Relaxed structures: I4/mmm Ba2ZrO4(001) on P4mm BaTiO3(110)

4 cells of Ba2ZrO4(001) on 3 of BaTiO3(110), with [010] along [001]; the film is strained by +0.9% and −3.4% in the plane and +1.1% along its normal. The learned potential PET-MAD placed the film on the substrate, for up to three pairs of terminations. DFT then relaxed up to 6 Å on each side of the interface, with the rest of the substrate held and the rest of the film rigid, and the same atoms of each slab alone.

The interface (45 Ba, 111 O, 21 Ti and 12 Zr atoms), relaxed in r2SCAN+rVV10:
189
Lattice="4.0379 0 0 0 16.8694 0 0 0 53.76" pbc="T T F"
O 1.973 1.396 7.171
O 1.973 7.019 7.171
O 1.973 12.642 7.171
Ba 4.036 5.618 8.193
Ba 4.036 11.241 8.193
Ba 4.036 16.864 8.193
Ti 2.059 2.592 8.435
O 3.964 2.929 8.354
Ti 2.059 8.215 8.435
O 3.964 8.552 8.354
Ti 2.059 13.838 8.435
O 3.964 14.175 8.354
O 1.956 4.353 9.678
O 1.956 9.976 9.678
O 1.956 15.599 9.678
O 1.985 1.456 9.842
O 1.985 7.079 9.842
O 1.985 12.703 9.842
Ti 2.103 5.542 11.148
O 3.947 5.612 11.146
Ti 2.103 11.165 11.148
O 3.947 11.236 11.146
Ti 2.103 16.788 11.148
O 3.947 16.859 11.146
Ba 0.016 2.79 11.191
Ba 0.016 8.413 11.191
Ba 0.016 14.036 11.191
O 1.974 1.406 12.574
O 1.974 4.217 12.574
O 1.974 7.029 12.574
O 1.974 9.841 12.574
O 1.974 12.652 12.574
O 1.974 15.464 12.574
Ba 0.013 0 13.979
Ti 2.087 2.812 13.979
O 3.953 2.812 13.979
Ba 0.013 5.623 13.979
Ti 2.087 8.435 13.979
O 3.953 8.435 13.979
Ba 0.013 11.246 13.979
Ti 2.087 14.058 13.979
O 3.953 14.058 13.979
O 1.974 1.406 15.385
O 1.974 4.217 15.385
O 1.974 7.029 15.385
O 1.974 9.841 15.385
O 1.974 12.652 15.385
O 1.974 15.464 15.385
Ti 2.087 0 16.791
O 3.953 0 16.791
Ba 0.013 2.812 16.791
Ti 2.087 5.623 16.791
O 3.953 5.623 16.791
Ba 0.013 8.435 16.791
Ti 2.087 11.246 16.791
O 3.953 11.246 16.791
Ba 0.013 14.058 16.791
O 1.974 1.406 18.197
O 1.974 4.217 18.197
O 1.974 7.029 18.197
O 1.974 9.841 18.197
O 1.974 12.652 18.197
O 1.974 15.464 18.197
Ba 0.013 0 19.603
Ti 2.087 2.812 19.603
O 3.953 2.812 19.603
Ba 0.013 5.623 19.603
Ti 2.087 8.435 19.603
O 3.953 8.435 19.603
Ba 0.013 11.246 19.603
Ti 2.087 14.058 19.603
O 3.953 14.058 19.603
O 1.967 1.459 20.967
O 1.967 7.06 21
O 1.967 12.7 20.976
O 1.981 4.26 21.051
O 1.974 9.848 21.06
O 1.974 15.488 21.05
Ba 0.012 14.07 22.34
O 3.933 0.027 22.398
Ba 0.013 2.819 22.358
Ti 2.105 5.606 22.411
O 3.943 5.673 22.45
Ba 0.014 8.486 22.421
O 3.932 11.276 22.426
Ti 2.117 16.834 22.449
Ti 2.106 11.189 22.483
O 1.987 1.544 23.658
O 1.974 12.765 23.714
O 1.991 7.159 23.752
O 1.947 4.422 23.933
O 1.937 10.049 23.975
O 1.937 15.708 23.972
Ti 2.077 2.683 25.02
Ti 2.067 14.009 24.989
O 3.95 2.951 25.13
Ti 2.072 8.303 25.149
O 3.952 14.22 25.114
O 3.935 8.639 25.268
Ba 4.024 5.649 25.374
Ba 4.008 0.018 25.837
Ba 4.014 11.485 25.768
O 1.956 1.529 26.378
O 1.956 7.06 26.422
O 1.948 12.976 26.448
O 3.986 16.432 28.544
O 3.983 4.055 28.81
O 3.982 11.923 28.759
Ba 1.961 14.192 28.812
Ba 1.964 1.847 28.907
Ba 1.966 6.082 28.958
O 3.982 8.099 28.995
Ba 1.966 10.001 29.026
O 3.983 14.335 30.709
O 1.964 16.473 30.741
Zr 3.983 16.452 30.726
O 3.983 1.708 30.767
Zr 3.983 3.856 30.888
Zr 3.982 12.213 30.881
O 1.963 12.278 30.861
O 1.964 3.79 30.956
O 3.983 5.938 31.041
Zr 3.983 8.029 31.055
O 1.964 8.061 31.056
O 3.982 10.143 31.072
Ba 1.964 1.682 32.868
Ba 1.964 14.391 32.864
O 3.983 16.43 32.893
O 3.983 3.748 33.05
Ba 1.964 5.876 32.983
Ba 1.964 10.171 32.985
O 3.982 12.342 33.016
O 3.982 8.042 33.169
O 1.964 1.704 35.565
O 1.964 5.921 35.565
O 1.964 10.139 35.565
O 1.964 14.356 35.565
Ba 3.983 3.813 35.686
Ba 3.983 8.03 35.686
Ba 3.983 12.248 35.686
Ba 3.983 16.465 35.686
Zr 1.963 1.704 37.699
O 3.982 1.704 37.699
O 1.964 3.813 37.699
Zr 1.963 5.922 37.699
O 3.982 5.922 37.699
O 1.964 8.03 37.699
Zr 1.963 10.139 37.699
O 3.982 10.139 37.699
O 1.964 12.248 37.699
Zr 1.963 14.357 37.699
O 3.982 14.356 37.699
O 1.964 16.465 37.699
Ba 3.983 3.813 39.712
Ba 3.983 8.03 39.712
Ba 3.983 12.248 39.712
Ba 3.983 16.465 39.712
O 1.964 1.704 39.833
O 1.964 5.921 39.833
O 1.964 10.139 39.833
O 1.964 14.356 39.833
O 3.979 3.821 42.33
O 3.979 8.038 42.33
O 3.979 12.255 42.33
O 3.979 16.473 42.33
Ba 1.96 1.704 42.457
Ba 1.96 5.921 42.457
Ba 1.96 10.139 42.457
Ba 1.96 14.356 42.457
O 3.979 1.704 44.499
O 1.961 3.799 44.471
Zr 3.979 3.816 44.49
O 3.979 5.921 44.499
O 1.961 8.016 44.471
Zr 3.979 8.033 44.49
O 3.979 10.139 44.499
O 1.961 12.233 44.471
Zr 3.979 12.25 44.49
O 3.979 14.356 44.499
O 1.961 16.451 44.471
Zr 3.979 16.468 44.49
Ba 1.965 1.706 46.472
Ba 1.965 5.923 46.472
Ba 1.965 10.141 46.472
Ba 1.965 14.358 46.472
O 3.975 3.817 46.57
O 3.975 8.034 46.57
O 3.975 12.252 46.57
O 3.975 16.469 46.57

The strained slab of I4/mmm Ba2ZrO4(001) alone (24 Ba, 48 O and 12 Zr atoms), relaxed in r2SCAN+rVV10:
84
Lattice="4.0379 0 0 0 16.8694 0 0 0 32" pbc="T T F"
O 3.981 3.82 7.122
O 3.983 8.04 7.123
O 3.982 12.255 7.123
O 3.982 16.474 7.123
Ba 1.958 1.733 7.221
Ba 1.956 5.95 7.223
Ba 1.955 10.169 7.221
Ba 1.956 14.385 7.223
O 3.979 1.718 9.197
O 1.96 3.819 9.219
Zr 3.978 3.832 9.204
O 3.979 5.936 9.196
O 1.96 8.033 9.22
Zr 3.978 8.05 9.204
O 3.979 10.153 9.197
O 1.959 12.253 9.219
Zr 3.978 12.266 9.205
O 3.979 14.37 9.197
O 1.96 16.469 9.219
Zr 3.978 16.485 9.205
Ba 1.962 1.725 11.243
Ba 1.959 5.942 11.241
Ba 1.961 10.158 11.243
Ba 1.959 14.376 11.241
O 3.979 3.827 11.357
O 3.979 8.045 11.358
O 3.978 12.261 11.358
O 3.979 16.48 11.358
O 1.962 1.723 13.867
O 1.962 5.941 13.867
O 1.962 10.158 13.867
O 1.962 14.376 13.867
Ba 3.981 3.833 13.988
Ba 3.981 8.05 13.988
Ba 3.981 12.267 13.988
Ba 3.981 16.485 13.988
Zr 1.962 1.724 16
O 3.981 1.724 16
O 1.962 3.832 16
Zr 1.962 5.941 16
O 3.981 5.941 16
O 1.962 8.05 16
Zr 1.962 10.158 16
O 3.981 10.158 16
O 1.962 12.267 16
Zr 1.962 14.376 16
O 3.981 14.376 16
O 1.962 16.485 16
Ba 3.981 3.832 18.013
Ba 3.981 8.05 18.013
Ba 3.981 12.267 18.013
Ba 3.981 16.484 18.013
O 1.962 1.723 18.134
O 1.962 5.941 18.134
O 1.962 10.158 18.134
O 1.962 14.375 18.134
O 3.978 3.84 20.631
O 3.978 8.057 20.631
O 3.978 12.275 20.631
O 3.978 16.492 20.631
Ba 1.959 1.723 20.758
Ba 1.959 5.941 20.758
Ba 1.959 10.158 20.758
Ba 1.959 14.375 20.758
O 3.978 1.723 22.8
O 1.959 3.818 22.773
Zr 3.977 3.835 22.792
O 3.978 5.941 22.8
O 1.959 8.035 22.773
Zr 3.977 8.052 22.792
O 3.978 10.158 22.8
O 1.959 12.253 22.773
Zr 3.977 12.27 22.792
O 3.978 14.375 22.8
O 1.959 16.47 22.773
Zr 3.977 16.487 22.792
Ba 1.963 1.726 24.774
Ba 1.963 5.943 24.774
Ba 1.963 10.16 24.774
Ba 1.963 14.377 24.774
O 3.973 3.836 24.871
O 3.973 8.054 24.871
O 3.973 12.271 24.871
O 3.973 16.488 24.871
